Relaxed surfaces of Hf3Ge (P42/n)

Miller indices refer to the conventional cell with roughly a = 10.9 Å, c = 5.4 Å. A slab's termination, or an adsorbate's site, needn't be the most stable one. Unless it was free, the lattice is the bulk crystal's, which may come from another functional.

A (110) slab with CO added as an adsorbate (CGe8Hf24O), relaxed in RPBE with the first 16 atoms held:
34
Lattice="5.4802 0 0 0 15.6507 0 0 0 21.2238" pbc="T T F"
Hf 4.171 3.631 6.56
Ge 0.164 5.949 6.561
Hf 1.309 11.457 6.56
Ge 5.316 13.774 6.561
Hf 2.893 6.472 6.651
Hf 2.587 14.297 6.651
Hf 0.055 0.878 6.883
Hf 5.426 8.703 6.883
Ge 2.803 1.319 7.185
Ge 2.678 9.145 7.185
Hf 1.435 3.763 7.88
Hf 4.045 11.588 7.88
Hf 1.335 7.107 9.12
Hf 4.146 14.932 9.12
Hf 4.205 5.363 9.231
Hf 1.275 13.188 9.231
Hf 4.189 2.449 9.516
Hf 1.287 10.286 9.487
Hf 1.339 0.715 9.609
Hf 4.149 8.542 9.601
Hf 4.061 11.87 10.831
Hf 1.427 4.022 10.927
Ge 2.881 6.569 11.431
Ge 2.67 14.314 11.519
Hf 5.416 14.701 11.833
Hf 0.133 6.945 12.006
Hf 2.848 1.322 12.111
Ge 0.086 1.771 12.129
Hf 2.619 9.18 12.085
Ge 5.352 9.703 12.119
Hf 1.338 12.014 12.18
Hf 4.148 4.187 12.299
C 0.841 4.818 12.735
O 0.084 5.399 13.672

A (110) slab with CO added as an adsorbate (CGe8Hf24O), relaxed in RPBE with the first 16 atoms held:
34
Lattice="5.4802 0 0 0 15.6507 0 0 0 21.2238" pbc="T T F"
Hf 4.171 3.631 6.56
Ge 0.164 5.949 6.561
Hf 1.309 11.457 6.56
Ge 5.316 13.774 6.561
Hf 2.893 6.472 6.651
Hf 2.587 14.297 6.651
Hf 0.055 0.878 6.883
Hf 5.426 8.703 6.883
Ge 2.803 1.319 7.185
Ge 2.678 9.145 7.185
Hf 1.435 3.763 7.88
Hf 4.045 11.588 7.88
Hf 1.335 7.107 9.12
Hf 4.146 14.932 9.12
Hf 4.205 5.363 9.231
Hf 1.275 13.188 9.231
Hf 4.203 2.452 9.444
Hf 1.284 10.284 9.495
Hf 1.344 0.796 9.63
Hf 4.141 8.536 9.616
Hf 1.322 4.083 10.771
Hf 4.054 11.906 10.846
Ge 2.866 6.543 11.484
Ge 2.636 14.394 11.526
Hf 0.12 6.924 11.867
Hf 5.381 14.726 11.863
Ge 5.391 1.77 12.03
Hf 2.621 9.203 12.1
Hf 2.717 1.463 12.189
Ge 5.347 9.69 12.151
Hf 1.312 12.03 12.159
Hf 4.204 4.205 12.425
C 0.75 3.978 12.938
O 2.08 3.543 12.989

A (120) slab with CO added as an adsorbate (CGe16Hf48O), relaxed in RPBE with the first 38 atoms held:
66
Lattice="5.4802 0 0 0 24.7459 0 0 0 24.1149" pbc="T T F"
Ge 2.692 14.976 6.535
Hf 4.24 17.316 6.484
Hf 1.305 7.285 6.714
Ge 0.145 11.664 6.908
Hf 1.227 4.216 7.015
Hf 2.747 22.336 6.966
Hf 1.353 0.481 7.11
Hf 4.01 5.824 7.078
Ge 5.465 22.788 7.059
Hf 5.465 14.469 7.188
Hf 4.289 9.122 7.355
Hf 2.908 12.305 7.413
Ge 2.912 19.599 7.442
Hf 0.176 19.997 7.366
Hf 3.679 2.705 7.862
Hf 1.426 17.222 7.998
Hf 1.363 9.902 8.781
Hf 4.048 24.686 8.913
Ge 2.836 7.565 9.073
Ge 5.2 4.415 9.372
Hf 2.912 14.831 9.356
Hf 0.066 7.171 9.539
Hf 4.197 17.892 9.451
Hf 4.144 21.462 9.503
Hf 1.411 23.147 9.487
Hf 1.15 1.896 9.609
Hf 5.335 12.625 9.662
Hf 2.474 4.902 9.773
Ge 0.203 15.39 9.816
Ge 2.563 12.168 10.191
Hf 1.625 19.927 10.193
Hf 4.06 9.864 10.432
Hf 4.06 2.509 11.183
Ge 2.563 0.205 11.423
Hf 1.625 17.192 11.421
Hf 2.474 7.471 11.842
Ge 0.203 21.729 11.799
Hf 1.15 10.477 12.006
Hf 5.332 24.493 11.957
Hf 0.08 5.193 12.099
Hf 1.404 13.963 12.133
Hf 4.141 15.642 12.111
Ge 5.194 7.959 12.243
Hf 4.19 19.229 12.164
Hf 2.906 22.281 12.255
Ge 2.85 4.799 12.538
Hf 4.057 12.45 12.687
Hf 1.337 2.457 12.859
Hf 1.418 19.884 13.611
Hf 3.744 9.726 13.811
Hf 2.864 0.037 14.202
Hf 0.169 17.113 14.243
Ge 2.906 17.509 14.167
Hf 4.204 3.172 14.345
Hf 5.45 22.617 14.431
Hf 1.217 8.379 14.517
Hf 1.335 11.86 14.517
Hf 4.038 6.606 14.575
Ge 5.471 14.326 14.564
Ge 0.106 0.652 14.714
Hf 2.749 14.783 14.653
Hf 1.336 4.986 14.983
Hf 4.235 19.777 15.135
Ge 2.679 22.117 15.085
C 3.302 4.792 15.734
O 4.697 4.819 15.873

A (120) slab with CO added as an adsorbate (CGe16Hf48O), relaxed in RPBE with the first 38 atoms held:
66
Lattice="5.4802 0 0 0 24.7459 0 0 0 24.1149" pbc="T T F"
Ge 2.692 14.976 6.535
Hf 4.24 17.316 6.484
Hf 1.305 7.285 6.714
Ge 0.145 11.664 6.908
Hf 1.227 4.216 7.015
Hf 2.747 22.336 6.966
Hf 1.353 0.481 7.11
Hf 4.01 5.824 7.078
Ge 5.465 22.788 7.059
Hf 5.465 14.469 7.188
Hf 4.289 9.122 7.355
Hf 2.908 12.305 7.413
Ge 2.912 19.599 7.442
Hf 0.176 19.997 7.366
Hf 3.679 2.705 7.862
Hf 1.426 17.222 7.998
Hf 1.363 9.902 8.781
Hf 4.048 24.686 8.913
Ge 2.836 7.565 9.073
Ge 5.2 4.415 9.372
Hf 2.912 14.831 9.356
Hf 0.066 7.171 9.539
Hf 4.197 17.892 9.451
Hf 4.144 21.462 9.503
Hf 1.411 23.147 9.487
Hf 1.15 1.896 9.609
Hf 5.335 12.625 9.662
Hf 2.474 4.902 9.773
Ge 0.203 15.39 9.816
Ge 2.563 12.168 10.191
Hf 1.625 19.927 10.193
Hf 4.06 9.864 10.432
Hf 4.06 2.509 11.183
Ge 2.563 0.205 11.423
Hf 1.625 17.192 11.421
Hf 2.474 7.471 11.842
Ge 0.203 21.729 11.799
Hf 1.15 10.477 12.006
Hf 5.333 24.49 11.954
Hf 0.056 5.192 12.085
Hf 1.402 13.967 12.142
Hf 4.142 15.631 12.11
Ge 5.199 7.952 12.241
Hf 4.192 19.238 12.164
Hf 2.911 22.286 12.257
Ge 2.821 4.804 12.538
Hf 4.088 12.509 12.664
Hf 1.354 2.462 12.827
Hf 1.422 19.906 13.619
Hf 3.699 9.673 13.779
Hf 2.9 0.06 14.202
Hf 0.164 17.137 14.231
Ge 2.9 17.534 14.174
Hf 4.273 3.235 14.264
Hf 5.46 22.647 14.428
Hf 3.985 6.451 14.555
Hf 1.206 11.856 14.65
Ge 5.447 14.359 14.579
Ge 0.141 0.704 14.708
Hf 1.126 8.191 14.664
Hf 2.734 14.825 14.665
Hf 1.273 5.021 14.906
Hf 4.24 19.805 15.135
Ge 2.687 22.141 15.082
C 2.281 10 15.251
O 1.108 10.07 15.957
